Relaxed structures: Fm-3m Cu(110) on Ia-3 In2O3(110)

8 cells of Cu(110) on 1 of In2O3(110), with [1-12] along [1-1-1]; the film is strained by +0.5% and +0.5% in the plane and −0.2% along its normal. The learned potential PET-MAD placed the film on the substrate, for up to three pairs of terminations. DFT then relaxed up to 6 Å on each side of the interface, with the rest of the substrate held and the rest of the film rigid, and the same atoms of each slab alone.

The interface (Cu80In48O72), relaxed in r2SCAN+rVV10:
200
Lattice="8.7904 0 0 -2.9301 8.2877 0 0 0 46.08" pbc="T T F"
O 0.902 1.306 6.662
O 0.32 7.02 6.654
O 5.418 1.057 6.762
O 3.664 4.838 6.832
In 4.798 3.086 6.878
O 6.845 3.385 6.908
In 1.691 5.518 6.928
In 7.545 1.299 6.962
O 5 7.516 6.952
In -1.684 7.495 7.1
O 0.865 4.147 8.243
In 4.213 0.156 8.279
O 3.604 2.319 8.399
O 6.551 5.867 8.531
In 4.423 6.233 8.519
In 1.469 2.082 8.577
O 2.29 6.598 8.674
In -1.246 4.022 8.826
O 2.134 0.012 8.929
O -0.659 1.901 8.96
O 5.002 0.757 10.219
In 1.678 5.042 10.163
O 3.889 4.952 10.238
O 5.015 7.529 10.223
In 4.196 2.835 10.426
In -1.663 6.976 10.389
O 6.278 3.258 10.491
O -0.416 5.165 10.54
In 7.112 1.171 10.65
O 1.969 2.919 10.553
O 1.973 6.181 11.917
In 4.199 6.355 11.935
O -0.69 8.175 11.853
O -0.429 2.224 12.112
In 4.395 0 12.176
In -1.465 4.144 12.176
O 6.29 6.064 12.24
In 1.661 1.933 12.417
O 3.887 2.107 12.436
O 6.55 0.113 12.499
In -1.269 7.113 13.73
O 6.29 3.129 13.807
O 3.887 5.387 13.811
O -0.429 5.049 13.871
In 7.522 1.314 13.97
In 1.661 5.458 13.97
O 0.853 0.757 14.134
O 1.973 3.35 14.07
O 0.853 7.533 14.13
In 4.199 3.247 14.211
O 3.783 8.286 15.441
In 7.129 4.283 15.524
O -2.24 6.439 15.505
O 3.62 1.735 15.701
In 1.465 2.072 15.765
O -0.69 2.408 15.829
In 4.395 6.216 15.765
O 2.24 5.992 16.024
In 1.661 8.149 16.005
O 5.007 4.146 16.088
In 7.522 0.897 17.319
O 2.077 3.387 17.396
O -0.853 4.899 17.399
O 0.957 0.794 17.459
In 4.199 2.83 17.559
In -1.662 6.974 17.559
O 5.431 1.015 17.723
O 4.903 7.044 17.719
O 0.429 7.383 17.659
In 1.269 5.319 17.8
O 5.17 4.031 19.03
O 7.833 2.037 19.094
In 1.269 2.211 19.113
O 2.501 6.368 19.29
In 4.395 0 19.354
O 3.36 1.92 19.417
In -1.465 4.144 19.354
In 4.592 6.077 19.594
O -1.973 6.25 19.613
O 0.69 4.257 19.677
In 4.592 2.969 20.907
O 5.431 0.905 21.048
O 0.957 1.243 20.988
O 0.429 7.272 20.984
In 7.522 1.314 21.148
In 1.661 5.458 21.148
O 4.903 7.494 21.248
O 6.713 3.389 21.308
O 3.783 4.901 21.311
In -1.661 7.391 21.388
O 0.86 4.144 22.632
In 4.185 0.135 22.684
O 3.618 2.289 22.669
In 1.467 2.067 22.938
O 6.567 5.894 22.893
In 4.403 6.218 22.911
O 2.234 6.56 23.003
O 8.108 1.861 23.172
In -1.26 4.022 23.174
O 2.074 0.001 23.296
In 1.657 5.04 24.495
O 4.991 7.531 24.529
O 4.98 0.762 24.564
O 3.855 4.94 24.576
In 4.233 2.86 24.699
O 6.324 3.244 24.822
In -1.661 6.992 24.789
In 7.108 1.162 24.908
O 2.02 2.891 24.889
O -0.414 5.171 24.934
In 4.163 6.355 26.186
O 2.005 6.186 26.302
O -0.698 8.238 26.298
O -0.44 2.071 26.363
In 4.379 0.001 26.479
In -1.39 4.085 26.538
O 6.172 5.942 26.455
O 6.529 0.112 26.799
In 1.646 2.027 26.756
O 4.14 2.292 26.806
Cu 7.733 1.468 28.202
Cu 4.869 3.536 28.209
Cu 1.892 5.655 28.248
Cu -0.984 7.755 28.287
Cu 6.291 5.731 28.418
Cu 0.443 3.655 28.484
Cu 3.47 1.538 28.565
Cu 3.42 7.724 28.594
Cu 1.186 1.545 29.516
Cu 2.638 3.622 29.542
Cu 7.019 3.606 29.456
Cu 4.117 5.614 29.543
Cu -0.287 5.696 29.554
Cu 1.191 7.726 29.588
Cu 5.628 7.764 29.618
Cu 5.633 1.534 29.665
Cu 7.804 1.542 30.772
Cu 4.846 3.594 30.779
Cu 1.923 5.667 30.774
Cu 6.315 5.671 30.841
Cu -1.001 7.748 30.791
Cu 3.395 1.524 30.916
Cu 0.446 3.614 30.895
Cu 3.406 7.718 30.925
Cu 7.039 3.598 32.04
Cu 1.187 1.526 32.058
Cu 5.602 1.526 32.114
Cu 2.661 3.604 32.066
Cu -0.275 5.685 32.073
Cu 4.126 5.653 32.088
Cu 1.194 7.73 32.1
Cu 5.6 7.748 32.105
Cu 3.388 1.528 33.345
Cu 7.795 1.537 33.311
Cu 0.458 3.602 33.333
Cu 4.856 3.594 33.31
Cu 1.928 5.665 33.304
Cu 6.325 5.664 33.319
Cu -1.001 7.746 33.311
Cu 3.401 7.741 33.351
Cu 1.196 1.526 34.571
Cu 5.592 1.526 34.571
Cu 2.661 3.598 34.571
Cu 7.057 3.598 34.571
Cu -0.269 5.67 34.571
Cu 4.126 5.67 34.571
Cu 1.196 7.742 34.571
Cu 5.592 7.742 34.571
Cu 3.394 1.527 35.804
Cu 7.79 1.527 35.804
Cu 0.464 3.599 35.804
Cu 4.859 3.599 35.804
Cu 1.929 5.671 35.804
Cu 6.324 5.671 35.804
Cu -1.001 7.743 35.804
Cu 3.394 7.743 35.804
Cu 1.198 1.53 37.034
Cu 5.594 1.53 37.034
Cu 2.663 3.602 37.034
Cu 7.059 3.602 37.034
Cu -0.267 5.674 37.034
Cu 4.128 5.674 37.034
Cu 1.198 7.746 37.034
Cu 5.594 7.746 37.034
Cu 3.394 1.528 38.329
Cu 7.79 1.528 38.329
Cu 0.464 3.599 38.329
Cu 4.859 3.599 38.329
Cu 1.929 5.671 38.329
Cu 6.324 5.671 38.329
Cu -1.001 7.743 38.329
Cu 3.394 7.743 38.329
Cu 1.196 1.527 39.454
Cu 5.591 1.527 39.454
Cu 2.661 3.599 39.454
Cu 7.056 3.599 39.454
Cu -0.27 5.671 39.454
Cu 4.126 5.671 39.454
Cu 1.195 7.743 39.454
Cu 5.591 7.743 39.454

The strained slab of Fm-3m Cu(110) alone (Cu80), relaxed in r2SCAN+rVV10:
80
Lattice="8.7904 0 0 -2.9301 8.2877 0 0 0 25.6" pbc="T T F"
Cu 3.399 1.53 7.273
Cu 7.795 1.53 7.273
Cu 0.469 3.602 7.273
Cu 4.864 3.602 7.273
Cu 1.934 5.674 7.273
Cu 6.329 5.674 7.273
Cu -0.996 7.745 7.273
Cu 3.399 7.745 7.273
Cu 1.202 1.53 8.391
Cu 5.597 1.53 8.391
Cu 2.667 3.602 8.391
Cu 7.062 3.602 8.391
Cu -0.263 5.674 8.391
Cu 4.132 5.674 8.391
Cu 1.202 7.746 8.391
Cu 5.597 7.746 8.391
Cu 3.4 1.53 9.703
Cu 7.795 1.53 9.703
Cu 0.469 3.602 9.703
Cu 4.865 3.602 9.703
Cu 1.935 5.674 9.703
Cu 6.33 5.674 9.703
Cu -0.996 7.746 9.703
Cu 3.399 7.746 9.703
Cu 1.202 1.529 10.929
Cu 5.597 1.529 10.929
Cu 2.667 3.601 10.929
Cu 7.062 3.601 10.929
Cu -0.263 5.673 10.929
Cu 4.132 5.673 10.929
Cu 1.202 7.745 10.929
Cu 5.597 7.745 10.929
Cu 3.399 1.529 12.173
Cu 7.794 1.529 12.173
Cu 0.469 3.601 12.173
Cu 4.864 3.601 12.173
Cu 1.934 5.673 12.173
Cu 6.329 5.673 12.173
Cu -0.996 7.745 12.173
Cu 3.399 7.745 12.173
Cu 1.201 1.529 13.421
Cu 5.597 1.529 13.421
Cu 2.666 3.601 13.421
Cu 7.062 3.601 13.421
Cu -0.264 5.673 13.421
Cu 4.132 5.673 13.421
Cu 1.201 7.745 13.421
Cu 5.597 7.745 13.421
Cu 3.399 1.529 14.653
Cu 7.795 1.529 14.653
Cu 0.469 3.601 14.653
Cu 4.864 3.601 14.653
Cu 1.934 5.673 14.653
Cu 6.329 5.673 14.653
Cu -0.996 7.745 14.653
Cu 3.399 7.745 14.653
Cu 1.203 1.532 15.883
Cu 5.599 1.532 15.883
Cu 2.669 3.604 15.883
Cu 7.064 3.604 15.883
Cu -0.262 5.676 15.883
Cu 4.134 5.676 15.883
Cu 1.203 7.748 15.883
Cu 5.599 7.748 15.883
Cu 3.399 1.53 17.178
Cu 7.795 1.53 17.178
Cu 0.469 3.602 17.178
Cu 4.864 3.602 17.178
Cu 1.934 5.674 17.178
Cu 6.33 5.674 17.178
Cu -0.996 7.745 17.178
Cu 3.399 7.745 17.178
Cu 1.201 1.529 18.304
Cu 5.596 1.529 18.304
Cu 2.666 3.601 18.304
Cu 7.061 3.601 18.304
Cu -0.264 5.673 18.304
Cu 4.131 5.673 18.304
Cu 1.201 7.745 18.304
Cu 5.596 7.745 18.304

The interface (Cu80In48O72), relaxed in r2SCAN+rVV10:
200
Lattice="8.7904 0 0 -2.9301 8.2877 0 0 0 46.08" pbc="T T F"
O 7.971 2.082 6.626
O 5.238 4.043 6.568
O 3.271 1.745 6.798
O 2.665 6.654 6.797
In 1.256 2.319 6.866
In -1.455 4.167 6.988
In 1.458 8.286 6.98
O 0.714 4.318 7.08
O -2.014 6.248 7.1
In 4.649 6.015 7.157
In 4.574 2.972 8.309
O 0.418 7.234 8.495
O 5.415 0.959 8.553
O 0.979 1.196 8.59
In 7.533 1.316 8.644
In 1.666 5.467 8.57
O 3.728 4.884 8.799
O 4.901 7.501 8.793
O 6.699 3.355 8.875
In -1.678 7.342 8.89
O 3.621 2.295 10.149
O 0.862 4.142 10.089
In 4.191 0.141 10.226
O 6.532 5.861 10.393
In 1.471 2.06 10.487
In 4.378 6.213 10.453
O 2.234 6.554 10.489
O 8.112 1.843 10.721
In -1.255 3.996 10.702
O -0.832 8.263 10.774
In 1.661 5.041 11.994
O 5.007 0.755 12.075
O 3.887 4.938 12.135
O 5.007 7.531 12.071
In 4.199 2.83 12.235
In -1.662 6.974 12.235
O 6.29 3.239 12.335
O 1.973 2.9 12.395
O -0.429 5.159 12.398
In 7.129 1.175 12.476
O -0.69 8.175 13.706
O 1.973 6.181 13.77
In 4.199 6.355 13.789
In 4.395 0 14.029
O -0.429 2.224 13.965
In -1.465 4.144 14.029
O 6.29 6.064 14.093
In 1.661 1.933 14.27
O 3.887 2.107 14.289
O 6.55 0.113 14.353
In -1.269 7.113 15.583
O 6.29 3.129 15.66
O -0.429 5.049 15.724
O 3.887 5.387 15.664
In 7.522 1.314 15.824
In 1.661 5.458 15.824
O 1.973 3.35 15.923
O 0.853 0.757 15.987
O 0.853 7.533 15.983
In 4.199 3.247 16.064
O 3.783 8.286 17.295
In 7.129 4.283 17.377
O -2.24 6.439 17.358
O 3.62 1.735 17.554
In 1.465 2.072 17.618
In 4.395 6.216 17.618
O -0.69 2.408 17.682
O 5.007 4.146 17.941
O 2.24 5.992 17.877
In 1.661 8.149 17.859
In 7.522 0.897 19.172
O 2.077 3.387 19.249
O 0.957 0.794 19.312
O -0.853 4.899 19.253
In 4.199 2.83 19.412
In -1.662 6.974 19.412
O 0.429 7.383 19.512
O 5.431 1.015 19.576
O 4.903 7.044 19.572
In 1.269 5.319 19.653
O 7.833 2.037 20.947
O 5.17 4.031 20.883
In 1.269 2.211 20.966
O 2.501 6.368 21.143
In 4.395 0 21.207
In -1.465 4.144 21.207
O 3.36 1.92 21.27
In 4.592 6.077 21.447
O 0.69 4.257 21.53
O -1.973 6.25 21.466
In 4.608 2.974 22.733
O 0.949 1.214 22.819
O 0.429 7.276 22.842
O 5.435 0.904 22.893
In 7.515 1.308 22.986
In 1.675 5.467 22.979
O 4.903 7.488 23.107
O 6.72 3.402 23.156
O 3.796 4.904 23.181
In -1.665 7.373 23.247
O 0.853 4.137 24.433
O 3.603 2.262 24.455
In 4.208 0.13 24.555
In 1.447 2.058 24.733
O 6.561 5.933 24.785
In 4.404 6.218 24.83
O 2.247 6.566 24.845
O 8.102 1.861 25.029
In -1.265 4.054 25.025
O 2.099 0.026 25.131
In 1.672 5.024 26.258
In 4.188 2.829 26.432
O 4.975 7.503 26.427
O 5.019 0.803 26.455
O 6.256 3.283 26.55
O 3.791 4.912 26.473
In -1.646 7.118 26.645
O 1.993 2.843 26.654
O -0.346 5.292 26.664
In 7.166 1.183 26.787
Cu 4.845 0.82 28.437
Cu 4.905 7.099 28.411
Cu 0.535 0.892 28.521
Cu 1.967 2.905 28.549
Cu 6.372 3.07 28.514
Cu -0.891 4.995 28.508
Cu 3.516 5.058 28.455
Cu 0.535 7.083 28.52
Cu 7.101 0.924 29.589
Cu -1.668 7.107 29.574
Cu 2.727 0.859 29.697
Cu -0.21 2.947 29.702
Cu 4.188 2.946 29.666
Cu 1.314 5.024 29.672
Cu 5.675 5.079 29.705
Cu 2.733 7.09 29.659
Cu 4.939 0.882 30.899
Cu 1.997 2.954 30.947
Cu 6.38 2.982 30.94
Cu -0.92 5.031 30.926
Cu 3.483 5.03 30.913
Cu 4.919 7.133 30.891
Cu 0.539 0.891 30.967
Cu 0.543 7.095 30.955
Cu 7.127 0.902 32.143
Cu -1.664 7.106 32.135
Cu 2.747 0.889 32.186
Cu -0.201 2.969 32.191
Cu 4.199 2.963 32.186
Cu 1.276 5.031 32.186
Cu 5.661 5.051 32.192
Cu 2.745 7.11 32.18
Cu 0.537 0.891 33.422
Cu 4.939 0.892 33.407
Cu 2.001 2.961 33.42
Cu 6.399 2.97 33.415
Cu -0.928 5.045 33.414
Cu 3.471 5.044 33.407
Cu 0.538 7.111 33.418
Cu 4.938 7.121 33.406
Cu 2.737 0.897 34.665
Cu 7.132 0.897 34.665
Cu -0.194 2.969 34.665
Cu 4.202 2.969 34.665
Cu 1.272 5.041 34.665
Cu 5.667 5.041 34.665
Cu -1.659 7.113 34.665
Cu 2.737 7.113 34.665
Cu 0.539 0.897 35.897
Cu 4.935 0.897 35.897
Cu 2.005 2.969 35.897
Cu 6.4 2.969 35.897
Cu -0.926 5.041 35.897
Cu 3.47 5.041 35.897
Cu 0.539 7.113 35.897
Cu 4.935 7.113 35.897
Cu 2.739 0.9 37.127
Cu 7.134 0.9 37.127
Cu -0.191 2.972 37.127
Cu 4.204 2.972 37.127
Cu 1.274 5.044 37.127
Cu 5.669 5.044 37.127
Cu -1.657 7.116 37.127
Cu 2.739 7.116 37.127
Cu 0.539 0.898 38.422
Cu 4.935 0.898 38.422
Cu 2.004 2.97 38.422
Cu 6.4 2.97 38.422
Cu -0.926 5.042 38.422
Cu 3.47 5.042 38.422
Cu 0.539 7.114 38.422
Cu 4.935 7.114 38.422
Cu 2.736 0.897 39.548
Cu 7.131 0.897 39.548
Cu -0.194 2.969 39.548
Cu 4.201 2.969 39.548
Cu 1.271 5.041 39.548
Cu 5.666 5.041 39.548
Cu -1.659 7.113 39.548
Cu 2.736 7.113 39.548
